Relaxed surfaces of Nb9Cr3S16 (P21)

Miller indices refer to the conventional cell with roughly a = 6.7 Å, b = 12.6 Å, c = 11.6 Å, beta = 90.0°. A slab's termination, or an adsorbate's site, needn't be the most stable one. Unless it was free, the lattice is the bulk crystal's, which may come from another functional.

A (010) slab (6 Cr, 18 Nb and 32 S atoms, net moment 1 μB), relaxed in RPBE with the first 38 atoms held:
56
Lattice="6.7344 0 0 -0.0044 11.7226 0 0 0 27.5208" pbc="T T F"
Cr 2.676 10.219 6.337
Nb 5.778 10.28 6.3
S 0.822 9.168 7.638
S 2.538 0.434 7.719
S 4.235 9.115 7.717
S 5.875 0.439 7.757
S 4.207 3.349 7.76
S 0.849 3.37 7.754
S 2.524 6.253 7.772
S 5.897 6.254 7.764
Nb 0.856 1.396 9.292
Nb 4.197 1.398 9.317
Nb 2.54 4.321 9.342
Nb 5.887 4.324 9.334
Nb 0.839 7.234 9.314
Nb 4.212 7.229 9.309
Nb 2.519 10.169 9.33
Nb 5.895 10.166 9.357
S 2.503 0.385 10.922
S 5.913 0.407 10.922
S 4.213 3.345 10.904
S 0.845 3.36 10.874
S 2.53 6.258 10.946
S 5.889 6.256 10.939
S 0.848 9.191 10.904
S 4.201 9.19 10.898
Nb 0.848 1.469 12.508
Cr 4.197 1.475 12.51
Cr 0.847 7.322 12.513
Cr 4.199 7.32 12.508
S 2.502 2.548 14.095
S 5.908 2.546 14.097
S 0.837 5.451 14.114
S 4.204 5.455 14.12
S 2.521 8.397 14.077
S 5.878 8.377 14.067
S 0.844 11.305 14.145
S 4.197 11.318 14.109
Nb 0.838 1.509 15.721
Nb 4.206 1.508 15.699
Nb 2.521 4.491 15.666
Nb 5.891 4.491 15.666
Nb 0.836 7.402 15.689
Nb 4.201 7.405 15.692
Nb 2.522 10.361 15.688
Nb 5.883 10.358 15.678
S 2.52 8.397 17.23
S 5.887 8.398 17.224
S 2.527 2.471 17.277
S 5.88 2.474 17.274
S 0.841 5.502 17.326
S 4.209 5.504 17.328
S 0.832 11.286 17.277
S 4.206 11.306 17.264
Cr 2.527 4.397 18.62
Cr 5.895 4.397 18.624

A (010) slab with C added as an adsorbate (1 C, 6 Cr, 18 Nb and 32 S atoms, net moment 1.9 μB), relaxed in RPBE with the first 38 atoms held:
57
Lattice="6.7344 0 0 -0.0044 11.7226 0 0 0 27.5208" pbc="T T F"
Cr 2.523 4.405 6.385
Cr 5.894 4.408 6.379
S 2.528 2.482 7.732
S 5.88 2.485 7.728
S 0.84 5.504 7.683
S 4.206 5.504 7.679
S 2.519 8.39 7.769
S 5.886 8.393 7.788
S 0.83 11.285 7.771
S 4.21 11.309 7.777
Nb 0.835 1.556 9.296
Nb 4.211 1.553 9.323
Nb 2.518 4.493 9.344
Nb 5.891 4.489 9.339
Nb 0.843 7.399 9.319
Nb 4.19 7.401 9.311
Nb 2.533 10.324 9.336
Nb 5.874 10.326 9.361
S 2.502 2.548 10.926
S 5.908 2.546 10.924
S 0.837 5.451 10.907
S 4.204 5.455 10.9
S 2.521 8.397 10.944
S 0.844 11.305 10.876
S 4.197 11.318 10.912
S 5.878 8.377 10.954
Nb 0.848 1.469 12.513
Cr 4.197 1.475 12.511
Cr 0.847 7.322 12.508
Cr 4.199 7.32 12.513
S 2.503 0.385 14.099
S 5.913 0.407 14.098
S 4.213 3.345 14.117
S 0.845 3.36 14.147
S 2.53 6.258 14.075
S 5.889 6.256 14.082
S 0.848 9.191 14.117
S 4.201 9.19 14.123
Nb 0.839 1.422 15.731
Nb 4.197 1.423 15.704
Nb 2.53 4.293 15.695
Nb 5.892 4.291 15.697
Nb 4.215 7.23 15.696
Nb 0.85 7.254 15.713
Nb 2.521 10.172 15.678
Nb 5.903 10.176 15.671
S 2.53 6.251 17.243
S 5.901 6.252 17.245
S 2.523 0.443 17.269
S 5.861 0.437 17.279
S 4.206 3.345 17.278
S 0.843 3.363 17.29
S 4.23 9.116 17.278
S 0.858 9.186 17.357
Cr 2.741 10.313 18.669
Nb 5.657 10.318 18.845
C 4.048 10.663 19.859

A (010) slab (6 Cr, 18 Nb and 32 S atoms, net moment 1 μB), relaxed in RPBE with the first 38 atoms held:
56
Lattice="6.7344 0 0 -0.0044 11.7226 0 0 0 27.5208" pbc="T T F"
Cr 2.523 4.405 6.385
Cr 5.894 4.408 6.379
S 2.528 2.482 7.732
S 5.88 2.485 7.728
S 0.84 5.504 7.683
S 4.206 5.504 7.679
S 2.519 8.39 7.769
S 5.886 8.393 7.788
S 0.83 11.285 7.771
S 4.21 11.309 7.777
Nb 0.835 1.556 9.296
Nb 4.211 1.553 9.323
Nb 2.518 4.493 9.344
Nb 5.891 4.489 9.339
Nb 0.843 7.399 9.319
Nb 4.19 7.401 9.311
Nb 2.533 10.324 9.336
Nb 5.874 10.326 9.361
S 2.502 2.548 10.926
S 5.908 2.546 10.924
S 0.837 5.451 10.907
S 4.204 5.455 10.9
S 2.521 8.397 10.944
S 0.844 11.305 10.876
S 4.197 11.318 10.912
S 5.878 8.377 10.954
Nb 0.848 1.469 12.513
Cr 4.197 1.475 12.511
Cr 0.847 7.322 12.508
Cr 4.199 7.32 12.513
S 2.503 0.385 14.099
S 5.913 0.407 14.098
S 4.213 3.345 14.117
S 0.845 3.36 14.147
S 2.53 6.258 14.075
S 5.889 6.256 14.082
S 0.848 9.191 14.117
S 4.201 9.19 14.123
Nb 0.857 1.424 15.731
Nb 4.192 1.425 15.704
Nb 2.53 4.294 15.695
Nb 5.893 4.294 15.697
Nb 4.212 7.228 15.692
Nb 0.843 7.259 15.713
Nb 2.517 10.178 15.677
Nb 5.9 10.169 15.661
S 2.527 6.254 17.24
S 5.896 6.255 17.245
S 2.535 0.442 17.296
S 5.873 0.446 17.257
S 4.206 3.347 17.277
S 0.846 3.366 17.291
S 4.234 9.114 17.287
S 0.825 9.186 17.391
Cr 2.703 10.23 18.676
Nb 5.755 10.29 18.717

A (010) slab (6 Cr, 18 Nb and 32 S atoms, net moment 1.6 μB), relaxed in r2SCAN with the first 20 atoms held:
56
Lattice="6.7045 0 0 -0.0099 11.6128 0 0 0 27.409" pbc="T T F"
S 2.491 2.52 12.126
S 5.877 2.518 12.129
S 0.826 5.4 12.134
S 4.178 5.405 12.127
S 2.498 8.321 12.145
S 0.832 11.192 12.083
S 4.17 11.205 12.123
S 5.843 8.302 12.157
Nb 0.842 1.453 13.704
Cr 4.185 1.462 13.701
Cr 0.836 7.255 13.705
Cr 4.178 7.251 13.708
S 2.499 0.382 15.276
S 5.886 0.402 15.276
S 0.845 3.338 15.318
S 4.198 3.324 15.285
S 2.52 6.202 15.265
S 5.867 6.2 15.272
S 0.842 9.102 15.285
S 4.181 9.1 15.29
Cr 2.506 4.362 7.612
Cr 5.862 4.361 7.609
S 0.829 5.445 8.939
S 4.183 5.448 8.935
S 2.512 2.456 8.977
S 5.85 2.459 8.978
S 2.5 8.314 9.017
S 5.851 8.315 9.023
S 0.819 11.178 8.972
S 4.178 11.198 8.986
Nb 0.831 1.495 10.513
Nb 4.184 1.493 10.533
Nb 0.823 7.329 10.546
Nb 4.174 7.333 10.544
Nb 2.501 10.265 10.547
Nb 2.503 4.457 10.582
Nb 5.858 4.456 10.582
Nb 5.849 10.261 10.558
Nb 2.516 10.079 16.839
Nb 5.859 10.071 16.825
Nb 0.859 1.413 16.895
Nb 4.178 1.412 16.874
Nb 2.521 4.254 16.862
Nb 5.872 4.254 16.864
Nb 0.837 7.17 16.875
Nb 4.19 7.18 16.89
S 2.525 0.431 18.438
S 5.866 0.437 18.412
S 0.847 3.335 18.445
S 4.191 3.316 18.43
S 2.516 6.195 18.404
S 5.867 6.196 18.409
S 0.817 9.063 18.439
S 4.21 9.088 18.516
Cr 2.432 10.104 19.877
Nb 5.953 10.179 19.881

A (010) slab (6 Cr, 18 Nb and 32 S atoms, net moment 0.9 μB), relaxed in r2SCAN with the first 28 atoms held:
56
Lattice="6.7045 0 0 -0.0099 11.6128 0 0 0 25.8673" pbc="T T F"
Nb 0.828 1.545 10.513
Nb 4.189 1.54 10.538
Nb 0.829 7.329 10.54
Nb 4.163 7.331 10.534
Nb 5.858 4.449 10.578
Nb 2.499 4.453 10.58
Nb 2.512 10.225 10.558
Nb 5.839 10.23 10.582
S 2.491 2.52 12.131
S 5.877 2.518 12.133
S 0.826 5.4 12.138
S 4.178 5.405 12.132
S 0.832 11.192 12.088
S 4.17 11.205 12.127
S 2.498 8.321 12.15
S 5.843 8.302 12.162
Nb 0.842 1.453 13.709
Cr 4.185 1.462 13.705
Cr 0.836 7.255 13.71
Cr 4.178 7.251 13.713
S 2.499 0.382 15.28
S 5.886 0.402 15.281
S 0.845 3.338 15.323
S 4.198 3.324 15.289
S 2.52 6.202 15.27
S 5.867 6.2 15.276
S 0.842 9.102 15.29
S 4.181 9.1 15.295
Cr 2.64 10.222 7.51
Nb 5.738 10.162 7.492
Cr 2.499 4.396 7.587
Cr 5.86 4.389 7.56
S 0.824 5.436 8.943
S 4.182 5.435 8.939
S 0.826 11.212 8.871
S 2.511 2.483 8.973
S 5.852 2.486 8.969
S 2.496 8.274 8.968
S 5.843 8.273 8.986
S 4.191 11.264 8.967
Nb 0.845 1.402 16.893
Nb 4.193 1.402 16.876
Nb 2.522 4.251 16.868
Nb 5.871 4.251 16.87
Nb 0.84 7.205 16.893
Nb 4.191 7.207 16.895
Nb 2.513 10.038 16.862
Nb 5.861 10.041 16.854
S 2.526 0.395 18.394
S 5.865 0.394 18.39
S 0.844 3.322 18.438
S 4.195 3.305 18.423
S 2.517 6.208 18.395
S 5.868 6.209 18.397
S 0.833 9.121 18.422
S 4.191 9.117 18.428

A (011) slab (12 Cr, 36 Nb and 64 S atoms, net moment 2.1 μB), relaxed in r2SCAN with the first 56 atoms held:
112
Lattice="6.7045 0 0 -0.0099 17.1577 0 0 0 30.4008" pbc="T T F"
S 2.506 1.237 11.694
S 5.86 1.202 11.707
S 0.826 14.11 11.709
S 4.178 14.118 11.708
Cr 2.52 3.663 11.993
Nb 5.863 3.667 12.002
Nb 0.856 7.888 11.973
Nb 4.183 7.909 11.96
Nb 0.829 16.592 12.047
Nb 4.163 16.598 12.045
S 2.525 6.09 12.301
S 5.863 6.128 12.284
S 0.845 10.37 12.347
S 4.198 10.385 12.314
S 0.818 3.221 13.839
S 4.206 3.234 13.854
S 2.498 16.078 13.867
S 5.843 16.056 13.861
Nb 2.532 9.885 14.074
Nb 5.866 9.882 14.08
Cr 0.836 14.208 14.139
Cr 4.178 14.204 14.138
Nb 2.522 1.382 14.192
Nb 5.849 1.367 14.211
S 4.196 8.026 14.44
S 2.52 12.347 14.419
S 5.867 12.341 14.422
S 0.851 8.03 14.462
S 0.842 0.91 15.939
S 4.18 0.889 15.975
S 2.514 5.183 15.994
S 5.853 5.185 15.99
Nb 0.837 11.803 16.226
Nb 4.196 11.799 16.224
Nb 0.828 3.399 16.32
Nb 4.189 3.377 16.333
Cr 2.516 7.599 16.285
Cr 5.858 7.598 16.28
S 2.517 10.013 16.574
S 5.868 10.011 16.582
S 0.842 14.295 16.568
S 4.181 14.291 16.569
S 2.491 2.868 18.133
S 5.877 2.865 18.133
S 0.827 7.16 18.117
S 4.174 7.163 18.111
Nb 2.505 13.802 18.34
Nb 5.867 13.817 18.32
Nb 0.842 0.985 18.415
Cr 4.185 0.993 18.419
Nb 2.499 5.318 18.506
Nb 5.858 5.317 18.502
S 0.817 11.965 18.7
S 4.204 11.966 18.697
S 2.489 16.26 18.691
S 5.876 16.274 18.705
S 2.515 2.135 7.315
S 5.869 2.161 7.331
S 4.183 10.544 7.282
S 0.832 10.354 7.44
S 2.501 14.437 7.388
S 5.853 14.447 7.387
Cr 2.503 16.935 7.834
Cr 5.854 16.95 7.831
Nb 0.858 3.824 7.887
Nb 4.174 3.819 7.886
S 0.846 6.227 7.923
S 4.185 6.219 7.926
Nb 0.821 12.711 7.987
Nb 4.188 12.699 8.021
S 0.827 16.488 9.564
S 4.178 16.476 9.567
Cr 4.195 10.233 9.69
S 2.485 12.185 9.722
S 5.878 12.184 9.728
Nb 2.509 5.86 9.771
Nb 5.874 5.866 9.759
Nb 0.83 10.282 9.76
Nb 2.489 14.646 9.971
Nb 5.869 14.647 9.972
S 2.497 8.366 10.082
S 5.886 8.37 10.098
S 0.829 3.977 10.205
S 4.2 3.976 10.203
S 0.827 4.773 20.232
S 4.178 4.782 20.226
S 2.503 9.047 20.169
S 5.857 9.024 20.162
Nb 0.831 7.23 20.614
Nb 4.175 7.237 20.616
Cr 2.514 11.531 20.554
Nb 5.858 11.541 20.614
Nb 0.84 15.876 20.576
Nb 4.171 15.879 20.556
S 4.188 1.26 20.743
S 0.838 1.259 20.791
S 2.511 14.038 20.881
S 5.853 14.053 20.866
Nb 2.529 0.825 22.437
Nb 5.851 0.824 22.433
S 5.857 6.646 22.507
S 2.502 6.69 22.507
Nb 5.863 9.121 22.525
Nb 2.506 9.173 22.511
S 4.205 10.948 22.512
S 0.814 10.954 22.503
Cr 0.836 4.696 22.727
Cr 4.188 4.704 22.715
S 4.178 16.266 23.043
S 0.829 16.292 23.088
S 2.517 3.123 23.308
S 5.858 3.118 23.312

A (001) slab (6 Cr, 18 Nb and 32 S atoms), relaxed in r2SCAN:
56
Lattice="6.7045 0 0 0 12.6305 0 0 0 27.2082" pbc="T T F"
S 2.476 1.763 7.848
S 5.873 8.2 8.024
S 2.511 10.86 8.04
S 5.895 11.407 8.141
Nb 1.047 0.092 9.111
Nb 0.73 9.586 9.159
Nb 4.308 9.611 9.189
Cr 3.998 12.589 9.197
Nb 3.974 2.941 9.555
Nb 0.992 2.951 9.587
S 5.833 4.559 10.146
S 5.867 1.435 10.302
S 2.518 4.674 10.338
S 2.514 1.364 10.722
S 0.878 7.911 10.954
S 4.192 7.912 10.962
S 0.87 11.121 11.068
S 4.221 11.111 11.122
Cr 5.858 6.276 11.973
Nb 2.537 9.532 11.984
Nb 5.891 9.526 11.986
Cr 2.51 6.262 12.121
Nb 5.857 3.069 12.253
Nb 2.461 3.12 12.38
S 4.198 4.738 13.216
S 0.775 4.755 13.221
S 4.191 1.605 13.339
S 0.786 1.574 13.357
S 5.906 7.889 13.849
S 2.501 7.92 13.867
S 2.494 11.053 13.991
S 5.917 11.07 13.986
Nb 4.23 9.435 14.827
Nb 0.835 9.385 14.954
Cr 4.182 12.578 15.086
Nb 0.801 3.211 15.221
Nb 4.155 3.217 15.223
Cr 0.834 12.592 15.234
S 2.471 4.796 16.085
S 5.821 4.806 16.139
S 2.5 1.597 16.245
S 5.814 1.596 16.253
S 4.178 7.679 16.485
S 0.825 7.75 16.905
S 4.174 10.989 16.869
S 0.858 10.874 17.061
Nb 5.699 9.266 17.619
Nb 2.718 9.256 17.652
Nb 2.384 3.296 18.018
Nb 5.962 3.271 18.048
Cr 2.693 6.274 18.009
Nb 5.644 6.408 18.097
S 0.796 5.092 19.066
S 0.819 1.885 19.183
S 4.18 4.545 19.167
S 4.216 8.078 19.358

A (012) slab (12 Cr, 36 Nb and 64 S atoms, net moment 1.6 μB), relaxed in r2SCAN with the first 40 atoms held:
112
Lattice="6.7045 0 0 -0.0099 27.8024 0 0 0 25.8404" pbc="T T F"
S 2.527 4.914 11.303
S 5.878 4.91 11.31
S 2.525 18.822 11.306
S 5.863 18.864 11.302
Nb 0.847 6.726 11.522
Nb 4.206 6.722 11.519
Nb 0.856 20.634 11.547
Nb 4.183 20.658 11.541
Nb 5.849 13.741 11.672
Nb 2.522 13.761 11.658
Nb 2.499 27.656 11.698
Nb 5.858 27.656 11.693
S 0.837 1.725 11.894
S 4.184 1.731 11.889
S 0.818 15.619 11.888
S 4.206 15.628 11.906
S 0.851 8.992 12.614
S 4.19 8.987 12.614
S 4.198 22.905 12.639
S 0.845 22.881 12.666
S 4.18 12.744 13.203
S 0.842 12.774 13.175
S 0.826 26.635 13.209
S 4.178 26.643 13.211
S 0.827 6.119 13.927
S 4.214 6.121 13.924
S 4.196 20.006 13.937
S 0.851 20.004 13.959
Nb 2.515 7.977 14.149
Nb 5.876 7.998 14.134
Nb 2.532 21.888 14.161
Nb 5.866 21.884 14.165
Nb 0.839 1.091 14.294
Nb 4.173 1.098 14.293
Nb 0.828 15.026 14.303
Nb 4.189 15.001 14.309
S 2.506 2.915 14.512
S 5.86 2.878 14.514
S 2.514 16.824 14.542
S 5.853 16.827 14.538
S 0.849 6.35 7.37
S 0.858 10.479 8.012
S 4.183 10.523 7.99
S 2.314 24.787 8.029
S 4.21 3.911 8.417
S 0.826 17.665 8.514
S 4.206 17.665 8.503
S 0.855 3.501 8.772
Nb 2.445 5.524 8.956
Nb 5.97 5.524 8.954
Nb 2.516 19.355 9.037
Nb 5.874 19.414 9.038
S 2.506 14.32 9.14
S 5.817 0.339 9.165
S 2.533 0.52 9.236
Nb 0.93 12.411 9.232
Nb 4.087 12.425 9.24
S 5.861 14.211 9.151
Nb 3.941 26.382 9.208
Nb 0.99 26.445 9.265
S 2.538 7.787 9.914
S 5.863 7.775 9.916
S 2.511 21.65 9.856
S 5.907 21.744 9.854
Cr 5.823 2.667 10.234
Cr 0.812 9.629 10.219
Cr 4.214 9.634 10.216
Cr 2.521 16.565 10.236
Nb 5.86 16.574 10.162
Nb 1.008 23.596 10.22
Cr 2.548 2.704 10.288
Cr 4.113 23.515 10.269
S 5.851 25.356 10.536
S 5.864 11.444 10.722
S 2.512 11.431 10.804
S 2.515 25.391 10.904
S 2.509 10.261 14.919
S 2.518 24.191 15.101
S 5.868 24.202 15.051
S 5.858 10.312 15.323
Cr 2.606 5.124 15.559
Nb 5.812 5.157 15.617
Nb 1.012 12.077 15.593
Cr 4.106 12.127 15.571
Cr 2.547 19.101 15.645
Cr 0.853 26.005 15.624
Cr 4.167 25.977 15.604
Cr 5.884 19.09 15.659
S 2.531 0.049 15.899
S 5.847 0.017 15.898
S 5.895 13.927 16.001
S 2.513 13.998 16.005
S 2.533 7.307 16.61
Nb 1.016 9.204 16.567
Nb 3.931 9.27 16.617
Nb 0.781 23.203 16.595
Nb 4.254 23.212 16.602
S 5.814 7.529 16.652
S 5.869 21.341 16.685
S 2.519 21.403 16.686
Nb 2.489 16.288 16.797
Nb 5.849 16.258 16.786
Nb 2.483 2.304 16.87
Nb 6.01 2.264 16.886
S 0.908 4.289 17.108
S 4.281 3.953 17.332
S 4.162 17.986 17.345
S 0.788 17.966 17.371
S 2.33 10.818 17.843
S 0.822 25.127 17.827
S 4.201 25.137 17.83
S 0.904 1.437 18.454
